Relaxed structures from a DFT study of these cases:
- tricarbonyl(cycloheptatriene)molybdenum adsorbed on a full inhibitor layer of trimethoxy(propyl)silane (bound by Si(nPr)(OMe)3 → SiC5H13O2* + CH2O* + ½ H2; 2.0 per nm²) on bare Mo(110)
- the reaction Mo(cht)(CO)3 → Mo(cht)(CO)3* (between the inhibitors; Mo(cht)(CO)3 = tricarbonyl(cycloheptatriene)molybdenum) at a full inhibitor layer of trimethoxy(propyl)silane (bound by Si(nPr)(OMe)3 → SiC5H13O2* + CH2O* + ½ H2; 2.0 per nm²) on bare Mo(110)
- the reaction [CH2O]* + Mo(cht)(CO)3 → [CH2O]Mo(cht)(CO)2* + CO (Mo(cht)(CO)3 = tricarbonyl(cycloheptatriene)molybdenum) at a full inhibitor layer of trimethoxy(propyl)silane (bound by Si(nPr)(OMe)3 → SiC5H13O2* + CH2O* + ½ H2; 2.0 per nm²) on bare Mo(110)
- tricarbonyl(cycloheptatriene)molybdenum adsorbed on a full inhibitor layer of trimethoxy(propyl)silane (bound by Si(nPr)(OMe)3 → SiC5H13O2* + CH2O* + ½ H2; 2.0 per nm²), less one molecule per cell, on bare Mo(110)
- the reaction Mo(cht)(CO)3 → Mo(cht)(CO)2* + CO* (Mo(cht)(CO)3 = tricarbonyl(cycloheptatriene)molybdenum) at a full inhibitor layer of trimethoxy(propyl)silane (bound by Si(nPr)(OMe)3 → SiC5H13O2* + CH2O* + ½ H2; 2.0 per nm²), less one molecule per cell, on bare Mo(110)

They can include metastable forms and reference structures, such as a clean host or a free molecule. Learned potentials proposed many of the starting structures, and made any amorphous part.

A slab (C12H30Mo88O6Si2), relaxed in r2SCAN+rVV10 with the first 44 atoms held:
138
Lattice="12.9631 0 0 -6.1003 11.8623 0 0 0 27.5" pbc="T T F"
Mo 6.482 0 6
Mo 9.15 0.539 6
Mo 11.819 1.078 6
Mo 1.525 1.618 6
Mo 4.194 2.157 6
Mo 6.863 2.696 6
Mo 9.532 3.235 6
Mo -0.762 3.774 6
Mo 1.906 4.314 6
Mo 4.575 4.853 6
Mo 7.244 5.392 6
Mo -3.05 5.931 6
Mo -0.381 6.47 6
Mo 2.288 7.01 6
Mo 4.957 7.549 6
Mo 7.625 8.088 6
Mo -2.669 8.627 6
Mo 0 9.166 6
Mo 2.669 9.706 6
Mo 5.338 10.245 6
Mo -4.957 10.784 6
Mo -2.288 11.323 6
Mo 0 0 8.223
Mo 2.669 0.539 8.223
Mo 5.338 1.078 8.223
Mo 8.007 1.618 8.223
Mo 10.676 2.157 8.223
Mo 0.381 2.696 8.223
Mo 3.05 3.235 8.223
Mo 5.719 3.774 8.223
Mo 8.388 4.314 8.223
Mo -1.906 4.853 8.223
Mo 0.763 5.392 8.223
Mo 3.431 5.931 8.223
Mo 6.1 6.47 8.223
Mo 8.769 7.01 8.223
Mo -1.525 7.549 8.223
Mo 1.144 8.088 8.223
Mo 3.813 8.627 8.223
Mo 6.482 9.166 8.223
Mo -3.813 9.706 8.223
Mo -1.144 10.245 8.223
Mo 1.525 10.784 8.223
Mo 4.194 11.323 8.223
Mo 4.196 2.168 10.414
Mo 7.209 5.401 10.429
Mo -0.402 6.495 10.431
Mo 2.319 6.993 10.437
Mo -2.314 11.325 10.43
Mo 0.414 11.841 10.447
Mo 9.159 0.55 10.477
Mo 11.827 1.073 10.465
Mo 1.516 1.614 10.456
Mo 6.875 2.701 10.477
Mo 9.541 3.223 10.482
Mo -0.767 3.763 10.471
Mo 1.907 4.312 10.453
Mo 4.58 4.847 10.482
Mo -3.053 5.936 10.462
Mo 4.946 7.553 10.467
Mo 7.634 8.094 10.46
Mo -2.673 8.633 10.462
Mo -0.006 9.175 10.453
Mo 2.672 9.694 10.472
Mo 5.331 10.245 10.466
Mo -4.964 10.781 10.467
Mo 5.287 1.096 12.488
Mo 0.728 5.412 12.547
Mo 0.017 -0.001 12.586
Mo 2.668 0.525 12.606
Mo 0.421 2.713 12.639
Mo 3.04 3.197 12.59
Mo 8.394 4.317 12.607
Mo 6.101 6.466 12.583
Mo 8.777 7.031 12.596
Mo -1.488 7.638 12.639
Mo 1.176 8.029 12.586
Mo 3.815 8.611 12.605
Mo 6.475 9.155 12.607
Mo -3.815 9.702 12.605
Mo -1.178 10.267 12.645
Mo 1.53 10.799 12.635
Mo 4.196 11.299 12.589
Mo 7.978 1.572 12.744
Mo 10.677 2.143 12.693
Mo 5.792 3.812 12.73
Mo -1.87 4.942 12.652
Mo 3.475 5.915 12.666
O 2.865 4.441 14.245
C 1.465 4.153 14.308
C -0.093 8.807 14.336
O 0.141 10.214 14.266
H 0.938 5.122 14.595
H 0.909 8.307 14.594
Si 5.885 1.753 14.792
Si 9.602 3.977 14.796
O 10.375 2.427 14.887
O 5.724 3.452 14.949
O -1.862 4.865 14.907
O 7.584 1.522 15.022
H 1.241 3.474 15.14
H 3.278 0.358 15.232
H -0.726 8.574 15.197
H -2.177 6.854 15.418
H 9.19 0.439 15.687
H 11.643 1.045 15.71
C -1.6 5.98 15.746
H -0.536 6.215 15.676
H 5.089 5.219 15.766
H 1.533 11.467 15.847
C 8.14 0.568 15.938
C 11.294 2.057 15.921
H -0.816 2.741 15.929
H 7.298 5.714 15.87
H 3.087 1.912 16.011
C 5.17 4.172 16.055
C 3.512 0.912 16.156
H 8.821 6.459 16.191
C 5.033 0.989 16.294
H 4.175 3.798 16.294
H -0.67 11.835 16.4
C 8.803 4.303 16.477
C 8.143 5.684 16.562
H 8.06 3.519 16.661
H -1.853 5.742 16.782
H 10.787 2.086 16.89
H 5.83 4.071 16.918
H 8.042 0.948 16.96
H 1.742 0.188 17.176
H 5.31 1.534 17.208
C 2.824 0.22 17.324
H 9.565 4.198 17.262
H -2.926 11.051 17.427
C 7.702 6.058 17.971
H 7.22 7.038 17.986
H 3.024 0.736 18.267
H 6.997 5.328 18.378
H 8.558 6.094 18.651

A slab (C12H30Mo88O6Si2), relaxed in r2SCAN+rVV10 with the first 44 atoms held:
138
Lattice="12.9631 0 0 -6.1003 11.8623 0 0 0 27.5" pbc="T T F"
Mo 6.482 0 6
Mo 9.15 0.539 6
Mo 11.819 1.078 6
Mo 1.525 1.618 6
Mo 4.194 2.157 6
Mo 6.863 2.696 6
Mo 9.532 3.235 6
Mo -0.762 3.774 6
Mo 1.906 4.314 6
Mo 4.575 4.853 6
Mo 7.244 5.392 6
Mo -3.05 5.931 6
Mo -0.381 6.47 6
Mo 2.288 7.01 6
Mo 4.957 7.549 6
Mo 7.625 8.088 6
Mo -2.669 8.627 6
Mo 0 9.166 6
Mo 2.669 9.706 6
Mo 5.338 10.245 6
Mo -4.957 10.784 6
Mo -2.288 11.323 6
Mo 0 0 8.223
Mo 2.669 0.539 8.223
Mo 5.338 1.078 8.223
Mo 8.007 1.618 8.223
Mo 10.676 2.157 8.223
Mo 0.381 2.696 8.223
Mo 3.05 3.235 8.223
Mo 5.719 3.774 8.223
Mo 8.388 4.314 8.223
Mo -1.906 4.853 8.223
Mo 0.763 5.392 8.223
Mo 3.431 5.931 8.223
Mo 6.1 6.47 8.223
Mo 8.769 7.01 8.223
Mo -1.525 7.549 8.223
Mo 1.144 8.088 8.223
Mo 3.813 8.627 8.223
Mo 6.482 9.166 8.223
Mo -3.813 9.706 8.223
Mo -1.144 10.245 8.223
Mo 1.525 10.784 8.223
Mo 4.194 11.323 8.223
Mo 4.196 2.164 10.429
Mo 6.87 2.693 10.449
Mo -3.032 5.932 10.448
Mo -0.406 6.486 10.442
Mo 7.601 8.118 10.408
Mo -2.293 11.32 10.447
Mo 9.14 0.531 10.465
Mo 11.823 1.086 10.468
Mo 1.527 1.609 10.461
Mo 9.531 3.232 10.462
Mo -0.746 3.768 10.453
Mo 1.9 4.312 10.466
Mo 4.566 4.849 10.478
Mo 7.234 5.391 10.464
Mo 2.285 6.991 10.459
Mo 4.947 7.547 10.472
Mo -2.672 8.633 10.468
Mo -0.001 9.173 10.485
Mo 2.69 9.692 10.456
Mo 5.333 10.263 10.455
Mo -4.949 10.787 10.462
Mo 0.407 11.858 10.452
Mo 5.306 1.113 12.524
Mo 0.023 0.013 12.594
Mo 2.674 0.538 12.616
Mo 10.707 2.147 12.563
Mo 3.034 3.205 12.618
Mo 8.374 4.334 12.558
Mo 0.695 5.407 12.575
Mo 6.088 6.477 12.591
Mo 8.743 7.018 12.597
Mo 1.138 8.08 12.596
Mo 3.853 8.63 12.566
Mo 6.492 9.163 12.591
Mo -3.804 9.711 12.6
Mo 4.222 11.323 12.602
Mo 8.038 1.636 12.702
Mo 0.428 2.714 12.666
Mo 5.76 3.804 12.675
Mo -1.924 4.846 12.664
Mo 3.464 5.917 12.669
Mo -1.524 7.603 12.7
Mo -1.147 10.218 12.661
Mo 1.545 10.779 12.701
C 1.517 4.175 14.333
O 2.917 4.454 14.275
O 0.249 10.521 14.362
C 1.197 9.496 14.476
H 0.992 5.157 14.599
H 0.735 8.477 14.642
Si 6.036 1.885 14.793
Si -3.176 6.498 14.795
O 7.738 1.666 14.932
O 5.914 3.6 14.897
O -2.371 4.966 14.852
O -1.763 7.466 15.076
H 1.289 3.513 15.177
H 1.917 9.688 15.274
H 3.549 0.359 15.464
H -2.648 9.317 15.487
H -1.05 3.574 15.55
H 5.363 5.426 15.634
H 8.556 3.412 15.712
H 9.589 1.962 15.75
C 8.569 2.33 15.882
C -1.513 4.498 15.899
C -1.886 8.637 15.891
H -0.933 9.16 15.898
C 5.457 4.399 15.99
H -0.745 5.244 16.118
H 7.756 6.203 16.071
H 3.28 1.931 16.175
C 3.792 0.975 16.342
H 4.481 4.054 16.334
C 8.711 6.668 16.341
C 5.306 1.188 16.382
H 8.477 7.741 16.383
H 5.806 0.222 16.527
H -2.101 4.301 16.796
H 6.186 4.351 16.804
H 8.22 2.102 16.894
H -2.155 8.349 16.91
H 5.58 1.819 17.238
H 2.168 0.139 17.518
C 3.245 0.304 17.594
H 9.129 5.081 17.744
C 9.154 6.176 17.722
H -2.377 11.195 17.749
H -2.769 6.455 17.926
H 3.434 0.908 18.485
H 7.216 6.44 18.655
C 8.259 6.717 18.832
H 8.304 7.808 18.864
H 8.55 6.338 19.814

A slab (C12H30Mo88O6Si2), relaxed in r2SCAN+rVV10 with the first 44 atoms held:
138
Lattice="12.9631 0 0 -6.1003 11.8623 0 0 0 27.5" pbc="T T F"
Mo 6.482 0 6
Mo 9.15 0.539 6
Mo 11.819 1.078 6
Mo 1.525 1.618 6
Mo 4.194 2.157 6
Mo 6.863 2.696 6
Mo 9.532 3.235 6
Mo -0.762 3.774 6
Mo 1.906 4.314 6
Mo 4.575 4.853 6
Mo 7.244 5.392 6
Mo -3.05 5.931 6
Mo -0.381 6.47 6
Mo 2.288 7.01 6
Mo 4.957 7.549 6
Mo 7.625 8.088 6
Mo -2.669 8.627 6
Mo 0 9.166 6
Mo 2.669 9.706 6
Mo 5.338 10.245 6
Mo -4.957 10.784 6
Mo -2.288 11.323 6
Mo 0 0 8.223
Mo 2.669 0.539 8.223
Mo 5.338 1.078 8.223
Mo 8.007 1.618 8.223
Mo 10.676 2.157 8.223
Mo 0.381 2.696 8.223
Mo 3.05 3.235 8.223
Mo 5.719 3.774 8.223
Mo 8.388 4.314 8.223
Mo -1.906 4.853 8.223
Mo 0.763 5.392 8.223
Mo 3.431 5.931 8.223
Mo 6.1 6.47 8.223
Mo 8.769 7.01 8.223
Mo -1.525 7.549 8.223
Mo 1.144 8.088 8.223
Mo 3.813 8.627 8.223
Mo 6.482 9.166 8.223
Mo -3.813 9.706 8.223
Mo -1.144 10.245 8.223
Mo 1.525 10.784 8.223
Mo 4.194 11.323 8.223
Mo 4.196 2.164 10.429
Mo 6.87 2.692 10.449
Mo -3.031 5.932 10.446
Mo -0.406 6.484 10.442
Mo 7.601 8.119 10.41
Mo -2.293 11.321 10.447
Mo 9.142 0.531 10.466
Mo 11.823 1.087 10.468
Mo 1.527 1.61 10.461
Mo 9.532 3.233 10.463
Mo -0.746 3.768 10.454
Mo 1.9 4.312 10.467
Mo 4.565 4.849 10.478
Mo 7.233 5.39 10.464
Mo 2.286 6.992 10.46
Mo 4.947 7.547 10.474
Mo -2.669 8.634 10.466
Mo 0 9.174 10.484
Mo 2.691 9.692 10.457
Mo 5.333 10.263 10.457
Mo -4.948 10.787 10.462
Mo 0.407 11.858 10.453
Mo 5.304 1.113 12.523
Mo 0.024 0.014 12.593
Mo 2.673 0.54 12.616
Mo 10.705 2.15 12.565
Mo 3.032 3.205 12.618
Mo 8.375 4.331 12.557
Mo 0.693 5.408 12.576
Mo 6.085 6.471 12.591
Mo 8.746 7.019 12.586
Mo 1.139 8.078 12.594
Mo 3.853 8.632 12.565
Mo 6.496 9.162 12.592
Mo -3.799 9.715 12.599
Mo 4.225 11.325 12.605
Mo 8.036 1.636 12.706
Mo 0.423 2.719 12.668
Mo 5.758 3.804 12.678
Mo -1.928 4.848 12.671
Mo 3.464 5.916 12.67
Mo -1.524 7.606 12.698
Mo -1.145 10.22 12.662
Mo 1.547 10.781 12.697
C 1.514 4.181 14.333
O 2.915 4.453 14.279
O 0.259 10.517 14.358
C 1.207 9.492 14.472
H 0.992 5.164 14.601
H 0.744 8.474 14.636
Si 6.025 1.882 14.795
Si -3.174 6.525 14.788
O 7.727 1.669 14.939
O 5.892 3.595 14.898
O -2.385 4.987 14.868
O -1.758 7.481 15.077
H 1.279 3.516 15.174
H 1.928 9.684 15.27
H 3.489 0.455 15.446
H -2.605 9.351 15.485
H -1.072 3.605 15.606
H 5.328 5.418 15.636
H 8.538 3.434 15.681
H 9.569 1.986 15.77
C 8.548 2.357 15.882
C -1.536 4.537 15.931
C -1.868 8.649 15.898
H -0.902 9.146 15.93
C 5.474 4.4 16
H 7.726 6.269 16.009
H -0.767 5.285 16.141
H 3.28 2.011 16.209
C 3.759 1.033 16.341
C 8.676 6.731 16.303
H 8.448 7.806 16.314
C 5.281 1.191 16.38
H 4.532 4.032 16.407
H 5.747 0.206 16.509
H -2.132 4.361 16.827
H 6.248 4.39 16.772
H 8.188 2.158 16.896
H -2.167 8.362 16.909
H 5.581 1.801 17.243
H 2.113 0.21 17.5
C 3.196 0.337 17.573
H 9.018 5.166 17.748
C 9.064 6.26 17.706
H -2.458 11.208 17.689
H -2.863 6.525 17.943
H 3.411 0.902 18.484
H 7.097 6.583 18.553
C 8.137 6.84 18.769
H 8.205 7.93 18.785
H 8.378 6.471 19.768

A slab (C22H38Mo89O9Si2), relaxed in r2SCAN+rVV10 with the first 44 atoms held:
160
Lattice="12.9631 0 0 -6.1003 11.8623 0 0 0 27.5" pbc="T T F"
Mo 6.482 0 6
Mo 9.15 0.539 6
Mo 11.819 1.078 6
Mo 1.525 1.618 6
Mo 4.194 2.157 6
Mo 6.863 2.696 6
Mo 9.532 3.235 6
Mo -0.762 3.774 6
Mo 1.906 4.314 6
Mo 4.575 4.853 6
Mo 7.244 5.392 6
Mo -3.05 5.931 6
Mo -0.381 6.47 6
Mo 2.288 7.01 6
Mo 4.957 7.549 6
Mo 7.625 8.088 6
Mo -2.669 8.627 6
Mo 0 9.166 6
Mo 2.669 9.706 6
Mo 5.338 10.245 6
Mo -4.957 10.784 6
Mo -2.288 11.323 6
Mo 0 0 8.223
Mo 2.669 0.539 8.223
Mo 5.338 1.078 8.223
Mo 8.007 1.618 8.223
Mo 10.676 2.157 8.223
Mo 0.381 2.696 8.223
Mo 3.05 3.235 8.223
Mo 5.719 3.774 8.223
Mo 8.388 4.314 8.223
Mo -1.906 4.853 8.223
Mo 0.763 5.392 8.223
Mo 3.431 5.931 8.223
Mo 6.1 6.47 8.223
Mo 8.769 7.01 8.223
Mo -1.525 7.549 8.223
Mo 1.144 8.088 8.223
Mo 3.813 8.627 8.223
Mo 6.482 9.166 8.223
Mo -3.813 9.706 8.223
Mo -1.144 10.245 8.223
Mo 1.525 10.784 8.223
Mo 4.194 11.323 8.223
Mo 6.5 0 10.445
Mo 9.127 0.549 10.442
Mo 11.799 1.12 10.415
Mo 4.175 2.155 10.444
Mo 9.503 3.26 10.442
Mo -3.037 5.934 10.448
Mo -0.393 6.473 10.426
Mo 7.6 8.092 10.406
Mo -2.643 8.611 10.442
Mo 2.683 9.721 10.433
Mo -4.924 10.747 10.414
Mo 1.533 1.613 10.474
Mo 6.856 2.694 10.459
Mo -0.758 3.771 10.472
Mo 1.896 4.299 10.474
Mo 4.573 4.854 10.505
Mo 7.232 5.388 10.456
Mo 2.311 7.007 10.469
Mo 4.961 7.564 10.499
Mo 0.008 9.168 10.466
Mo 5.331 10.264 10.488
Mo -2.297 11.308 10.469
Mo 0.03 0.037 12.511
Mo 5.321 1.064 12.537
Mo 10.666 2.16 12.589
Mo 2.993 3.155 12.646
Mo 8.377 4.326 12.552
Mo -1.932 4.913 12.64
Mo 0.691 5.383 12.589
Mo 8.746 7.026 12.571
Mo 1.138 8.05 12.551
Mo -3.812 9.682 12.62
Mo -1.057 10.206 12.627
Mo 2.729 0.515 12.717
Mo 8.011 1.648 12.685
Mo 5.736 3.791 12.668
Mo 3.408 5.881 12.653
Mo 6.124 6.467 12.699
Mo -1.516 7.616 12.662
Mo 6.538 9.179 12.715
Mo 1.585 10.784 12.675
Mo 4.169 11.395 12.662
Mo 0.386 2.768 12.758
Mo 3.906 8.606 12.755
C 11.7 0.805 14.022
C -5.276 10.591 14.023
C 4.771 7.493 14.132
O 2.912 4.459 14.271
O 11.817 2.107 14.379
C 1.509 4.214 14.399
C 1.26 9.359 14.408
O 0.361 10.423 14.372
O -3.991 10.862 14.377
H 0.743 8.349 14.542
H 1.02 5.215 14.642
Si 6.097 1.805 14.802
Si -3.13 6.586 14.768
O 7.832 1.859 14.932
O 5.702 3.461 14.93
O -2.311 5.067 14.868
O 5.455 6.8 14.9
Mo 5.817 10.815 14.903
O -1.716 7.551 15.022
H 8.153 3.9 15.236
H 1.995 9.451 15.206
H 1.31 3.596 15.281
H 9.542 2.83 15.524
H -2.44 9.453 15.519
C 8.464 2.925 15.642
H -0.865 3.85 15.656
H 3.605 0.387 15.779
C -1.411 4.743 15.941
C -1.755 8.685 15.897
H 4.488 4.725 16.004
H 7.748 6.49 15.979
H -0.755 9.109 15.96
C 5.432 4.2 16.127
H -0.727 5.576 16.118
H 9.852 0.909 16.203
H 2.97 10.604 16.186
H 6.23 4.924 16.292
C 8.744 6.821 16.293
H -0.095 11.82 16.33
H 0.935 0.594 16.413
C 5.581 0.965 16.403
H 8.648 7.913 16.372
C 10.563 0.167 16.54
H 4.238 8.601 16.49
C 4.001 10.727 16.497
C 4.074 0.873 16.641
C 4.766 9.54 16.595
C -6.049 11.855 16.602
H 3.635 1.878 16.691
H 8.188 2.879 16.701
H 6.561 8.435 16.736
H -4.797 10.128 16.671
H -1.986 4.541 16.846
C 6.175 9.446 16.778
C 7.141 10.471 16.781
H -2.073 8.367 16.893
H 11.883 1.746 17.013
H 5.375 3.513 16.972
C 11.813 0.675 17.207
H 6.08 1.448 17.256
H 9.05 5.137 17.606
C 9.076 6.23 17.665
C 3.731 0.099 17.909
H -1.981 10.94 17.851
H -2.868 6.492 17.968
H 2.652 0.04 18.068
H 11.769 0.541 18.297
H 7.07 6.424 18.464
C 8.094 6.695 18.736
H 4.177 0.567 18.791
H 8.124 7.782 18.845
H 8.314 6.251 19.709
